Relaxed crystal structures

Th2OsSb (P21/m), relaxed in r2SCAN+rVV10:
{"group": "P2_1/m", "cell": {"a": 6.296, "b": 4.188, "c": 8.693, "beta": 109.39}, "sites": [["Th", "2e", 0.1628, 0.25, 0.3925], ["Th", "2e", 0.7461, 0.25, 0.9561], ["Os", "2e", 0.11, 0.25, 0.7989], ["Sb", "2e", 0.6214, 0.25, 0.2992]]}

Th5Os2 (C2/c), relaxed in r2SCAN+rVV10:
{"group": "C2/c", "cell": {"a": 16.839, "b": 6.49, "c": 7.19, "beta": 96.23}, "sites": [["Th", "4e", 0, 0.0866, 0.25], ["Th", "8f", 0.094, 0.4057, 0.9157], ["Th", "8f", 0.2171, 0.0835, 0.3196], ["Os", "8f", 0.1086, 0.1895, 0.5876]]}

Th2Os2Ga (C2/c), relaxed in r2SCAN+rVV10:
{"group": "C2/c", "cell": {"a": 10.036, "b": 5.556, "c": 8.113, "beta": 107.51}, "sites": [["Th", "8f", 0.146, 0.1535, 0.1471], ["Os", "8f", 0.1368, 0.3457, 0.5283], ["Ga", "4e", 0, 0.6229, 0.25]]}

Th2OsI (R-3m), relaxed in r2SCAN+rVV10:
{"group": "R-3m", "cell": {"a": 4.206, "c": 24.397}, "sites": [["Th", "6c", 0, 0, 0.2746], ["Os", "3a", 0, 0, 0], ["I", "3b", 0, 0, 0.5]]}

Th4Os2I3 (P-3m1), relaxed in r2SCAN+rVV10:
{"group": "P-3m1", "cell": {"a": 4.183, "c": 19.202}, "sites": [["I", "1a", 0, 0, 0], ["Th", "2d", "1/3", "2/3", 0.137], ["Os", "2d", "2/3", "1/3", 0.2103], ["Th", "2c", 0, 0, 0.2913], ["I", "2d", "1/3", "2/3", 0.4118]]}

Th2Os (P-3m1), relaxed in r2SCAN+rVV10:
{"group": "P-3m1", "cell": {"a": 4.111, "c": 6.181}, "sites": [["Os", "1a", 0, 0, 0], ["Th", "2d", "1/3", "2/3", 0.2443]]}

Th2OsGe (P21/m), relaxed in r2SCAN+rVV10:
{"group": "P2_1/m", "cell": {"a": 5.94, "b": 4.179, "c": 8.414, "beta": 109.7}, "sites": [["Th", "2e", 0.1816, 0.25, 0.4061], ["Th", "2e", 0.728, 0.25, 0.9488], ["Os", "2e", 0.1193, 0.25, 0.7924], ["Ge", "2e", 0.6314, 0.25, 0.2948]]}

Th2OsSi2 (C2/m), relaxed in r2SCAN+rVV10:
{"group": "C2/m", "cell": {"a": 10.989, "b": 4.194, "c": 10.965, "beta": 119.42}, "sites": [["Th", "4i", 0.11, 0, 0.3994], ["Th", "4i", 0.2877, 0, 0.8602], ["Os", "4i", 0.4579, 0, 0.1974], ["Si", "4i", 0.0356, 0, 0.9142], ["Si", "4i", 0.3928, 0, 0.3833]]}

Th2OsSi2 (C2/m), relaxed in r2SCAN+rVV10:
{"group": "C2/m", "cell": {"a": 11.078, "b": 4.271, "c": 10.445, "beta": 119.57}, "sites": [["Th", "4i", 0.9939, 0, 0.3265], ["Th", "4i", 0.1843, 0, 0.1018], ["Os", "4i", 0.2819, 0, 0.6232], ["Si", "4i", 0.3387, 0, 0.426], ["Si", "4i", 0.4991, 0, 0.1296]]}
